Relaxed structures: amorphous SiO2/HfO2 with an oxide layer of 75% Ce and 25% Nd

Each slab has the added oxide between SiO2 below and HfO2 above. Learned potentials melted, quenched and relaxed it. DFT then relaxed only its middle, for up to 12 steps.

A slab (Ce6Hf24Nd2O111Si24), relaxed in r2SCAN:
167
Lattice="10.5 0 0 0 10.5 0 0 0 29" pbc="T T F"
O 1.002 2.716 5.196
O 2.278 7.878 5.218
O 2.104 0.169 5.259
O 9.487 4.816 5.314
O 1.642 5.239 5.325
O 3.65 2.209 5.461
O 10.461 9.365 5.521
Si 0.465 4.179 5.738
Si 2.14 1.703 5.811
Si 1.547 9.244 5.8
O 4.192 6.049 5.903
Si 2.596 6.413 5.923
O 9.032 7.354 5.904
O 7.857 9.764 5.867
O 6.905 5.936 5.962
O 5.622 3.816 6.06
O 6.033 1.217 6.233
Si 8.516 5.862 6.175
Si 9.152 8.893 6.332
Si 4.952 2.414 6.409
Si 5.515 5.344 6.576
Si 6.982 0.121 6.935
O 0.287 3.91 7.329
O 2.01 1.713 7.447
O 1.738 9.137 7.403
O 2.138 6.531 7.478
O 8.753 5.523 7.739
O 6.092 9.52 7.765
O 8.085 0.843 7.919
O 4.447 2.524 7.96
O 9.304 9.105 7.968
O 5.449 5.414 8.212
O 3.814 0.083 8.327
Si 2.284 7.912 8.3
Si 9.769 4.477 8.429
Si 3.244 1.565 8.489
O 3.886 8.082 8.549
Si 4.805 9.402 8.736
O 8.97 3.188 8.984
Si 8.86 10.289 8.978
O 10.249 5.373 9.72
O 1.587 8.194 9.712
O 10.314 10.449 9.747
Si 5.582 5.285 9.818
O 2.886 1.748 10.029
O 6.854 4.323 10.219
O 7.796 10.004 10.184
Si 8.085 3.247 10.309
O 5.863 6.787 10.31
O 5.223 9.411 10.296
Si 0.494 9.143 10.502
O 4.261 4.719 10.607
O 7.304 1.88 10.706
O 9.855 7.989 10.716
Si 10.107 6.4 11.005
Si 5.485 8.082 11.207
Si 7.556 0.431 11.525
O 8.974 3.462 11.637
O 1.021 6.176 11.789
O 1.25 9.64 11.846
O 2.1 3.526 11.909
Si 3.593 4.185 12.004
O 4.13 7.845 12.044
Ce 2.661 1.126 12.093
O 8.927 6.035 12.055
O 6.758 8.303 12.156
O 8.955 0.326 12.334
O 6.49 0.709 12.732
O 4.512 3.018 12.704
Ce 6.881 3.155 12.957
Ce 0.189 3.874 13.147
O 6.425 5.177 13.127
Ce 2.421 7.266 13.056
O 3.439 5.305 13.186
O 0.673 1.745 13.253
Hf 7.552 6.903 13.285
O 3.687 0.175 13.422
Ce 10.116 0.038 14.046
O 9.104 8.068 14.017
O 8.815 3.414 14.257
O 0.346 5.969 14.327
O 0.969 8.645 14.43
Si 10.329 7.443 14.816
O 6.536 8.122 14.836
Nd 5.475 0.182 15.029
O 6.383 2.973 15.097
O 1.909 3.348 15.187
Nd 4.299 4.134 15.187
O 2.59 6.973 15.308
O 7.684 5.898 15.36
O 8.754 0.214 15.71
O 1.542 0.452 15.743
O 3.863 1.851 15.912
Si 6.557 6.973 15.945
O 4.043 9.293 15.953
Si 2.241 1.939 16.05
Hf 7.965 3.942 16.082
O 5.112 6.214 16.061
Hf 2.261 8.872 16.161
O 10.433 7.389 16.411
O 9.972 4.224 16.572
Ce 1.295 5.609 16.62
O 6.292 0.606 17.499
O 3.513 4.631 17.49
O 6.899 7.237 17.495
Hf 8.41 0.438 17.631
O 1.727 2.295 17.573
O 8.27 2.571 17.641
O 6.501 4.544 17.59
O 2.14 7.734 17.834
Hf 4.978 5.997 18.12
Hf 10.244 3.099 18.291
O 10.212 1 18.47
O 1.057 4.851 18.599
O 8.316 9.252 18.638
O 4.848 7.922 18.743
O 3.413 10.198 18.83
Hf 5.134 0.883 19.088
Hf 1.756 0.865 19.346
Hf 6.9 8.127 19.317
O 3.558 2.216 19.446
Hf 2.7 4.073 19.405
Hf 7.276 4.109 19.405
O 9.153 4.278 19.417
Hf 2.967 8.196 19.519
O 3.45 5.991 19.66
O 6.365 5.981 19.826
O 6.197 2.493 19.889
O 1.025 2.708 19.985
O 1.264 9.508 19.963
O 5.971 9.775 19.992
O 2.199 0.847 21.567
O 7.446 0.843 21.555
O 2.202 4.344 21.574
O 7.449 4.35 21.558
O 2.199 7.84 21.567
O 7.448 7.841 21.562
O 4.92 0.835 21.755
O 10.175 0.845 21.757
O 4.925 4.338 21.764
O 10.176 4.342 21.761
O 4.923 7.836 21.761
O 10.174 7.843 21.755
Hf 6.036 2.587 22.039
Hf 6.042 6.088 22.049
Hf 0.791 9.592 22.047
Hf 6.037 9.588 22.044
Hf 0.793 2.593 22.055
Hf 0.793 6.093 22.052
Hf 8.702 0.842 23.141
Hf 8.703 4.342 23.144
Hf 8.706 7.842 23.144
Hf 3.455 0.835 23.152
Hf 3.458 4.335 23.157
Hf 3.455 7.834 23.152
O 2.163 2.587 23.53
O 7.411 2.594 23.506
O 2.163 6.094 23.529
O 7.413 6.093 23.523
O 2.163 9.592 23.518
O 7.411 9.598 23.513
O 4.607 2.582 23.574
O 9.851 2.591 23.576
O 4.607 6.084 23.579
O 9.852 6.094 23.57
O 4.606 9.584 23.577
O 9.852 9.592 23.57

A slab (Ce6Hf24Nd2O111Si24), relaxed in r2SCAN:
167
Lattice="10.5 0 0 0 10.5 0 0 0 29" pbc="T T F"
O 3.56 4.599 5.021
O 1.228 3.155 5.224
O 5.62 2.829 5.347
O 6.222 5.467 5.275
O 1.014 5.761 5.374
O 0.452 0.403 5.619
O 6.392 0.08 5.732
Si 5.069 4.354 5.668
Si 2.032 4.522 5.673
O 8.871 6.285 5.689
O 6.923 8.059 5.796
O 0.21 8.219 5.879
Si 7.275 6.494 6.03
Si 0.953 1.858 6.185
Si 10.4 6.647 6.175
Si 6.131 1.59 6.299
Si 7.186 9.444 6.611
Si 10.399 9.663 6.551
O 8.786 9.761 6.722
O 2.431 1.623 6.794
O 7.603 1.926 6.859
O 10.278 2.245 7.239
O 4.848 4.446 7.274
O 2.263 4.556 7.285
O 5.017 1.381 7.453
O 8.531 4.134 7.614
O 7.056 6.276 7.622
Si 8.781 2.547 7.746
O 0.083 6.417 7.785
Si 3.51 1.493 7.987
O 0.661 9.747 7.997
O 6.623 9.384 8.146
Si 3.548 4.322 8.244
Si 7.683 5.137 8.553
O 3.064 0.186 8.796
O 3.448 2.837 8.891
O 8.571 2.208 9.335
O 6.7 3.995 9.301
Si 10.277 6.117 9.31
Si 1.634 10.074 9.292
O 3.765 5.337 9.439
O 8.701 5.791 9.619
O 6.328 1.051 9.71
O 0.708 4.844 9.709
Si 6.375 9.9 9.688
Si 7.06 2.482 9.933
O 2.289 8.772 10.022
O 4.926 9.369 10.149
O 0.868 0.593 10.318
O 0.121 7.36 10.278
O 7.458 9.28 10.726
Si 3.69 8.655 10.862
Si 3.89 5.524 11.04
O 4.042 7.106 11.138
Si 1.044 4.566 11.268
O 6.859 2.787 11.522
O 0.69 3.049 11.596
Si 0.524 1.377 11.737
O 2.515 4.985 11.696
O 5.06 4.698 11.791
Si 10.482 7.237 11.894
O 10.485 5.553 12.085
O 9.493 1.355 12.263
Si 7.636 8.676 12.261
O 3.387 9.264 12.342
O 9.226 8.124 12.357
Si 5.52 3.252 12.475
O 6.686 7.435 12.624
O 4.399 2.198 12.725
O 1.266 7.696 12.74
Ce 8.78 3.652 12.922
O 1.394 0.853 12.965
O 7.425 9.884 13.341
Si 2.658 8.239 13.414
O 8.564 5.489 13.675
O 6.428 3.734 13.758
O 3.708 7.121 13.924
Ce 6.181 6.083 14.315
Nd 9.936 0.471 14.532
Nd 3.272 0.963 14.476
O 8.979 2.712 14.661
O 2.316 9.085 14.738
O 8.925 8.784 15.26
Hf 6.932 9.623 15.286
O 4.905 10.001 15.352
Ce 9.667 6.755 15.521
O 6.226 7.791 15.482
O 5.058 2.188 15.588
O 1.295 0.944 15.752
Ce 6.814 2.841 16.002
O 4.817 5.752 16.043
Ce 3.928 7.993 16.032
O 7.9 0.721 16.055
O 7.934 5.564 16.118
O 0.988 6.133 16.096
O 3.258 9.515 17.667
O 6.461 9.592 17.746
O 6.433 4.227 17.822
O 9.72 7.004 17.835
O 9.865 9.675 17.821
Ce 1.215 0.443 17.863
O 3.183 1.638 17.94
O 9.755 1.754 17.917
O 2.907 4.425 17.912
O 9.921 4.488 17.946
O 3.082 6.958 17.856
O 6.447 1.642 17.989
Hf 1.187 5.551 18.122
O 6.383 6.801 18.099
Hf 8.232 0.353 18.242
Hf 4.693 5.496 18.183
Hf 4.771 0.344 18.289
Hf 8.131 5.582 18.253
Hf 9.952 8.283 19.411
Hf 2.917 3.001 19.453
Hf 6.44 2.971 19.543
Hf 9.936 3.033 19.459
Hf 2.975 8.232 19.459
Hf 6.469 8.227 19.472
O 1.276 9.312 19.496
O 1.188 4.117 19.67
O 4.704 4.081 19.683
O 8.14 4.117 19.71
O 4.732 9.384 19.711
O 8.182 9.372 19.676
O 1.197 1.632 19.846
O 1.187 6.821 19.781
O 4.751 1.544 19.945
O 8.157 1.567 19.93
O 4.615 6.804 19.905
O 8.22 6.854 19.92
O 2.935 2.723 21.581
O 6.437 2.727 21.578
O 9.929 2.729 21.582
O 2.951 7.972 21.574
O 6.444 7.976 21.574
O 9.937 7.977 21.58
O 2.939 0.197 21.77
O 6.444 0.2 21.769
O 9.941 0.199 21.772
O 2.943 5.445 21.773
O 6.443 5.447 21.776
O 9.943 5.451 21.784
Hf 1.19 1.313 22.063
Hf 4.691 1.314 22.058
Hf 8.191 1.319 22.061
Hf 1.195 6.561 22.063
Hf 4.695 6.563 22.06
Hf 8.191 6.566 22.066
Hf 2.941 3.977 23.166
Hf 6.44 3.977 23.166
Hf 9.938 3.978 23.17
Hf 2.945 9.225 23.159
Hf 6.444 9.228 23.158
Hf 9.942 9.23 23.164
O 1.185 2.681 23.536
O 4.69 2.683 23.533
O 8.184 2.685 23.539
O 1.2 7.931 23.53
O 4.699 7.934 23.532
O 8.188 7.936 23.538
O 1.195 5.123 23.596
O 4.689 5.126 23.591
O 8.19 5.128 23.596
O 1.193 10.372 23.589
O 4.692 10.376 23.584
O 8.194 10.379 23.586

A slab (Ce6Hf24Nd2O111Si24), relaxed in r2SCAN:
167
Lattice="10.5 0 0 0 10.5 0 0 0 29" pbc="T T F"
O 8.038 7.598 5.081
O 9.515 9.741 5.104
O 1.297 8.131 5.167
O 1.598 0.231 5.331
O 1.614 5.299 5.284
O 8.597 4.931 5.467
O 2.584 2.646 5.581
O 6.602 9.758 5.56
Si 8.099 9.102 5.711
Si 0.568 9.525 5.664
O 4.185 0.449 6.042
Si 8.619 6.443 6.045
Si 1.216 6.733 6.008
O 0.085 3.268 6.079
Si 1.607 3.85 6.089
Si 2.69 1.112 6.164
O 10.165 6.702 6.447
Si 9.147 3.828 6.542
O 7.977 2.748 6.708
Si 5.559 10.349 6.7
O 2.138 6.81 7.343
O 8.351 9.051 7.323
O 0.426 9.484 7.291
O 6.371 1.012 7.447
O 7.773 6.522 7.418
O 2.039 4.202 7.607
O 2.243 1.185 7.733
O 9.152 0.88 7.908
Si 7.746 1.691 7.904
O 5.19 9.317 7.932
O 9.245 4.48 8.051
Si 9.56 9.828 8.078
Si 2.451 5.575 8.355
Si 8.066 5.465 8.598
O 4.051 5.562 8.601
O 6.657 4.666 8.678
O 7.456 2.209 9.395
Si 5.24 4.909 9.512
O 9.652 9.306 9.544
Ce 2.975 1.935 9.62
O 1.507 5.598 9.635
Si 5.188 9.492 9.563
O 4.519 0.427 9.901
O 4.806 3.458 10.099
O 8.546 5.906 10.11
O 4.285 8.281 10.165
O 6.695 9.362 10.275
O 5.402 5.99 10.743
O 1.455 2.412 10.754
O 0.999 7.934 10.799
Si 10.466 9.131 10.906
Si 1.391 6.398 11.023
Ce 6.699 2.374 11.343
Si 4.362 7.137 11.31
O 8.281 0.652 11.449
O 0.673 10.453 11.4
O 8.835 3.63 11.523
Si 9.088 5.222 11.517
Si 7.72 9.638 11.515
O 2.898 6.467 11.594
O 0.133 5.719 11.807
O 9.124 8.692 11.788
Ce 10.313 1.793 12.236
O 5.458 1.183 12.434
O 4.827 7.807 12.701
O 8.247 5.83 12.819
O 7.106 9.295 12.967
O 0.699 3.273 13.336
O 3.14 4.483 13.42
O 5.746 5.126 13.479
O 7.609 2.058 13.686
O 0.227 0.416 14.146
Si 7.212 5.512 14.079
O 2.937 9.077 14.1
Si 4.212 8.1 14.211
Nd 8.829 8.197 14.159
Ce 6.023 0.272 14.325
Si 1.911 3.779 14.291
Si 4.315 5.14 14.311
O 2.685 2.449 14.841
O 3.893 6.625 14.789
O 7.322 6.818 14.984
Hf 2.075 0.148 15.088
O 7.675 4.323 15.091
Si 7.691 2.704 15.175
O 5.348 8.812 15.157
O 4.118 0.659 15.362
O 1.382 4.812 15.377
O 8.161 9.818 15.496
O 4.585 4.296 15.653
O 6.351 2.09 15.946
O 8.989 2.196 15.943
Hf 9.816 0.418 16.095
O 0.931 9.306 16.165
Hf 4.165 2.474 16.348
O 1.104 1.45 16.436
Nd 1.539 5.355 17.521
Ce 6.328 8.901 17.601
O 5.228 6.996 17.724
O 5.054 0.54 17.797
O 2.832 3.129 17.825
O 7.79 7.264 17.95
O 10.304 0.089 18.034
O 5.271 3.417 17.969
Ce 6.58 5.338 17.956
O 2.664 7.369 17.956
O 7.694 0.165 18.07
O 7.829 3.455 18.114
O 2.433 0.061 18.231
O 0.036 7.001 18.193
Hf 1.247 8.807 18.308
Hf 1.222 1.813 18.437
Hf 6.533 1.83 18.464
O 0.24 3.731 18.481
O 5.075 8.912 19.414
Hf 3.937 7.112 19.487
Hf 9.076 0.032 19.649
Hf 3.926 0.126 19.573
Hf 9.164 3.451 19.624
Hf 3.961 3.596 19.613
Hf 9.077 7.285 19.556
O 5.225 5.341 19.673
O 10.368 8.905 19.843
O 10.3 1.719 19.91
O 2.68 5.298 19.893
O 8.265 5.369 19.928
O 5.141 1.847 19.963
O 7.817 1.818 20.092
O 2.585 1.907 20.065
O 2.612 8.794 20.07
O 7.827 8.856 20.066
O 3.781 0.093 21.716
O 9.031 0.093 21.72
O 3.779 3.593 21.718
O 9.031 3.592 21.722
O 3.781 7.093 21.715
O 9.033 7.091 21.721
O 1.253 0.093 21.909
O 6.503 0.093 21.913
O 1.251 3.593 21.913
O 6.501 3.591 21.912
O 1.252 7.093 21.912
O 6.505 7.092 21.912
Hf 2.367 1.844 22.199
Hf 7.619 1.843 22.205
Hf 2.366 5.344 22.199
Hf 7.618 5.341 22.203
Hf 2.368 8.843 22.197
Hf 7.619 8.842 22.202
Hf 5.031 0.091 23.302
Hf 10.284 0.091 23.303
Hf 5.03 3.59 23.303
Hf 10.281 3.592 23.306
Hf 5.031 7.091 23.299
Hf 10.282 7.092 23.305
O 0.929 1.841 23.726
O 3.736 1.844 23.674
O 6.178 1.842 23.729
O 8.988 1.845 23.68
O 0.928 5.343 23.727
O 3.735 5.347 23.673
O 6.176 5.34 23.725
O 8.986 5.344 23.678
O 0.93 8.843 23.725
O 3.737 8.846 23.672
O 6.178 8.841 23.725
O 8.987 8.845 23.677

A slab (Ce6Hf24Nd2O111Si24), relaxed in r2SCAN:
167
Lattice="10.5 0 0 0 10.5 0 0 0 30" pbc="T T F"
O 6.117 7.909 5.521
O 3.55 8.438 5.46
O 8.722 7.001 5.692
O 0.806 8.001 5.654
O 2.307 5.9 5.901
O 5.354 0.035 6.119
Si 2.321 7.546 6.082
Si 4.986 8.916 6.146
O 6.654 5.325 6.162
Si 7.18 6.887 6.252
O 6.625 2.439 6.523
Si 10.06 7.42 6.558
Si 6.469 0.862 7.043
O 7.717 10.283 6.987
O 0.992 3.598 7.095
Si 6.401 3.985 7.104
Si 1.484 5.181 7.149
O 0.138 6.085 7.319
O 9.618 8.591 7.61
O 4.889 4.062 7.674
O 7.299 7.582 7.737
O 2.421 7.739 7.696
O 4.834 8.659 7.752
Si 8.091 9.01 7.975
O 7.447 4.266 8.304
Si 1.266 2.675 8.429
O 2.571 5.163 8.375
O 0.709 1.144 8.542
Si 3.432 8.661 8.547
O 2.777 10.134 8.539
O 2.889 2.609 8.62
O 6.251 1.048 8.668
Si 3.678 4.028 8.741
Si 1.554 0.164 9.491
O 7.73 9.509 9.479
O 0.605 3.537 9.621
Si 7.446 4.989 9.778
O 3.881 7.6 9.793
Si 6.897 0.317 10
O 8.847 5.77 9.991
O 0.568 9.541 10.046
O 4.16 4.68 10.134
O 6.244 6.102 10.086
Si 4.602 6.246 10.435
O 2.141 0.987 10.724
O 7.926 1.296 10.755
O 7.392 3.816 10.903
O 5.771 10.354 11.093
Si 0.596 3.727 11.215
Si 9.533 6.152 11.431
O 10.065 7.643 11.357
Si 8.229 2.627 11.627
Si 0.338 9.02 11.567
O 9.83 2.857 11.72
O 0.374 5.253 11.658
O 2.077 3.361 11.818
O 4.503 6.379 12.033
Si 2.527 1.789 12.064
O 4.126 1.568 12.247
O 1.804 8.909 12.207
Si 5.03 0.246 12.509
O 9.88 9.937 12.486
O 8.436 5.947 12.584
Ce 6.568 7.032 12.865
O 4.154 9.482 13.038
O 7.735 2.479 13.152
O 1.681 1.349 13.311
O 7.72 8.696 13.421
Si 2.685 8.944 13.58
O 6.096 0.519 13.699
Si 9.09 9.451 13.84
Nd 3.422 5.255 14.033
O 2.589 7.452 14.207
Si 7.379 1.383 14.277
O 4.987 3.622 14.341
O 5.708 6.359 14.486
O 8.616 0.345 14.564
O 10.018 8.571 14.801
O 2.018 9.754 14.814
Ce 1.487 1.573 15.458
O 2.502 3.492 15.567
O 6.947 1.867 15.737
O 1.144 5.906 15.846
Hf 1.17 8.001 15.837
O 4.702 8.421 15.894
O 9.915 2.724 15.959
Ce 5.106 3.225 16.273
O 4.02 5.421 16.353
Ce 5.662 10.072 16.513
O 3.975 1.09 16.617
Nd 9.335 4.974 16.634
Hf 5.597 6.744 16.617
O 6.814 5.105 16.728
O 7.154 8.151 16.873
Hf 2.197 4.784 17.197
O 1.107 1.034 17.354
O 10.362 7.582 17.429
O 2.172 8.843 17.382
Ce 9.042 1.686 17.657
O 7.067 0.351 18.032
O 0.473 4.251 18.137
O 8.293 3.506 18.182
Hf 8.527 8.227 18.306
O 5.554 3.264 18.435
O 9.438 10.032 18.443
O 2.895 3.213 18.484
O 4.808 9.683 18.541
Ce 2.955 0.428 18.614
O 8.458 6.176 18.561
O 2.504 6.274 18.581
O 5.395 6.484 18.645
Hf 6.759 4.819 18.959
Hf 1.407 8.019 19.02
O 10.322 1.756 19.709
O 1.341 9.937 19.709
Hf 1.16 3.251 19.868
Hf 6.392 10.362 19.856
O 10.107 7.943 20.037
Hf 3.903 6.26 20.121
O 7.508 8.581 20.084
O 5.024 1.226 20.213
Hf 4.276 3.046 20.158
Hf 9.916 10.399 20.325
Hf 9.479 5.982 20.356
O 2.495 1.75 20.52
O 5.317 4.757 20.48
O 7.984 0.871 20.582
O 2.787 4.602 20.645
O 2.768 7.906 20.561
O 7.882 4.86 20.665
O 0.282 4.724 20.792
O 3.919 2.985 22.282
O 9.168 2.982 22.28
O 3.92 6.474 22.28
O 9.168 6.479 22.28
O 3.922 9.974 22.276
O 9.175 9.976 22.28
O 1.389 2.977 22.471
O 6.64 2.979 22.474
O 1.39 6.476 22.471
O 6.641 6.477 22.477
O 1.395 9.977 22.479
O 6.645 9.976 22.469
Hf 2.506 1.229 22.761
Hf 7.758 1.229 22.756
Hf 2.509 4.728 22.763
Hf 7.758 4.728 22.763
Hf 2.509 8.226 22.758
Hf 7.761 8.226 22.762
Hf 5.171 2.977 23.867
Hf 10.42 2.978 23.865
Hf 5.172 6.475 23.868
Hf 10.423 6.476 23.866
Hf 5.174 9.975 23.86
Hf 10.421 9.976 23.867
O 3.875 1.23 24.232
O 9.122 1.231 24.233
O 3.876 4.734 24.241
O 9.127 4.734 24.238
O 3.878 8.228 24.231
O 9.129 8.229 24.237
O 1.065 1.229 24.29
O 6.316 1.224 24.282
O 1.069 4.725 24.288
O 6.32 4.724 24.292
O 1.071 8.225 24.288
O 6.321 8.229 24.289

A slab (Ce6Hf24Nd2O111Si24), relaxed in r2SCAN:
167
Lattice="10.5 0 0 0 10.5 0 0 0 29" pbc="T T F"
O 10.174 3.996 5.037
O 0.719 6.55 5.104
O 10.313 9.225 5.197
O 7.575 3.194 5.338
O 9.475 1.37 5.428
O 2.319 4.42 5.415
O 6.128 1.006 5.514
Si 9.132 2.937 5.745
O 4.923 3.544 5.689
Si 0.816 5 5.669
Si 0.765 8.012 5.808
O 2.261 8.677 5.868
Si 6.217 2.586 6.016
O 4.152 6.164 5.957
Si 10.264 0.127 6.082
O 5.412 8.695 6.091
Si 3.755 4.588 6.188
O 3.888 0.28 6.268
O 1.303 0.606 6.298
Si 5.433 10.312 6.409
Si 2.505 10.096 6.67
Si 4.936 7.294 6.834
O 9.269 3.171 7.349
O 0.504 5.069 7.267
O 6.242 6.45 7.281
O 0.287 7.834 7.352
O 9.679 10.195 7.544
O 6.409 2.52 7.641
O 8.171 8.088 7.702
O 3.454 4.271 7.752
O 6.099 10.469 7.892
Si 9.75 4.507 8.134
O 4.032 7.667 8.138
Si 9.619 8.668 8.102
O 8.523 5.543 8.261
Si 7.463 6.754 8.274
O 2.544 9.824 8.262
Si 6.594 1.3 8.702
O 1.998 6.61 8.777
Si 2.756 8.156 8.922
Si 2.702 5.097 9.024
O 8.136 1.033 9.161
O 1.901 3.742 9.477
O 9.988 4.381 9.698
O 9.663 8.422 9.717
O 7.244 7.112 9.846
O 5.818 1.649 10.106
O 0.015 1.924 10.129
Si 0.586 3.419 10.341
O 3.488 5.467 10.419
Si 8.992 1.455 10.491
O 3.191 8.174 10.483
Si 8.53 7.751 10.727
O 8.037 2.675 11.101
Si 3.707 6.831 11.339
Si 6.543 2.082 11.547
O 9.038 6.436 11.513
O 9.161 0.332 11.597
O 5.238 6.667 11.766
O 7.89 8.766 11.771
O 0.852 3.812 11.858
Ce 6.984 5.363 12.24
O 5.759 3.288 12.29
O 6.838 0.777 12.458
O 2.71 6.927 12.664
Si 8.062 10.128 12.714
Nd 2.589 2.741 13.006
Ce 0.066 5.616 13.187
O 8.529 4.545 13.348
O 6.942 9.336 13.948
O 2.968 0.679 13.99
O 0.576 1.979 14.002
O 6.616 6.658 14.018
O 4.425 8.415 13.991
O 9.176 10.26 13.991
O 2.09 4.652 14.114
Si 2.885 7.852 14.057
O 9.777 6.992 14.203
O 1.674 8.896 14.16
Si 5.964 8.11 14.389
Hf 0.767 0.156 14.725
O 3.688 2.8 15.108
Ce 9.206 2.855 15.331
O 7.347 1.547 15.421
O 2.856 6.899 15.383
Si 3.363 1.197 15.485
O 10.245 4.613 15.563
O 7.39 4.077 15.694
Nd 8.256 6.228 15.822
Hf 5.811 2.891 15.864
O 6.204 8.152 16.021
Ce 7.9 9.983 16.006
Ce 2.629 4.924 16.067
O 9.964 0.725 16.282
O 2.024 0.829 16.295
O 4.784 0.96 16.268
O 4.798 4.633 16.37
O 9.254 8.357 16.379
O 6.161 2.781 17.844
O 9.023 2.597 17.996
O 6.232 9.982 18.021
O 3.564 6.077 18.106
O 6.197 6.211 18.118
O 8.786 6.374 18.106
Ce 5.001 8.049 18.074
O 3.651 2.854 18.186
O 3.674 9.91 18.195
Hf 9.905 8.068 18.298
O 8.73 9.941 18.251
Hf 10.131 0.944 18.388
Hf 4.947 1.075 18.455
Hf 5.009 4.559 18.474
O 1.058 7.067 18.51
O 0.721 9.623 18.707
O 1.347 4.458 19.25
O 1.257 1.374 19.483
Hf 7.833 2.89 19.635
Hf 2.295 6.183 19.677
Hf 7.624 6.215 19.7
Hf 2.401 9.94 19.696
Hf 2.414 2.946 19.76
O 6.471 4.434 19.844
O 6.385 8.1 19.809
Hf 7.431 9.878 19.773
O 6.442 1.196 19.869
O 3.357 8.085 20.098
O 3.727 1.061 20.179
O 9.004 1.093 20.18
O 3.786 4.596 20.218
O 8.9 4.567 20.236
O 8.954 8.078 20.155
O 2.526 2.844 21.836
O 7.777 2.846 21.841
O 2.517 6.33 21.839
O 7.767 6.33 21.841
O 2.524 9.834 21.838
O 7.776 9.834 21.839
O 5.051 2.839 22.033
O 10.3 2.836 22.031
O 5.043 6.338 22.04
O 10.294 6.332 22.035
O 5.046 9.835 22.034
O 10.3 9.83 22.027
Hf 3.936 1.088 22.322
Hf 9.187 1.083 22.321
Hf 3.93 4.587 22.326
Hf 9.177 4.583 22.326
Hf 3.93 8.085 22.326
Hf 9.182 8.081 22.323
Hf 1.268 2.835 23.419
Hf 6.519 2.838 23.423
Hf 1.262 6.33 23.422
Hf 6.514 6.336 23.426
Hf 1.266 9.831 23.418
Hf 6.516 9.835 23.42
O 0.119 1.081 23.846
O 2.558 1.087 23.787
O 5.37 1.087 23.849
O 7.81 1.088 23.787
O 2.554 4.584 23.797
O 7.804 4.587 23.802
O 2.554 8.083 23.794
O 7.806 8.083 23.792
O 0.112 4.582 23.852
O 5.363 4.587 23.855
O 0.115 8.084 23.851
O 5.365 8.09 23.856
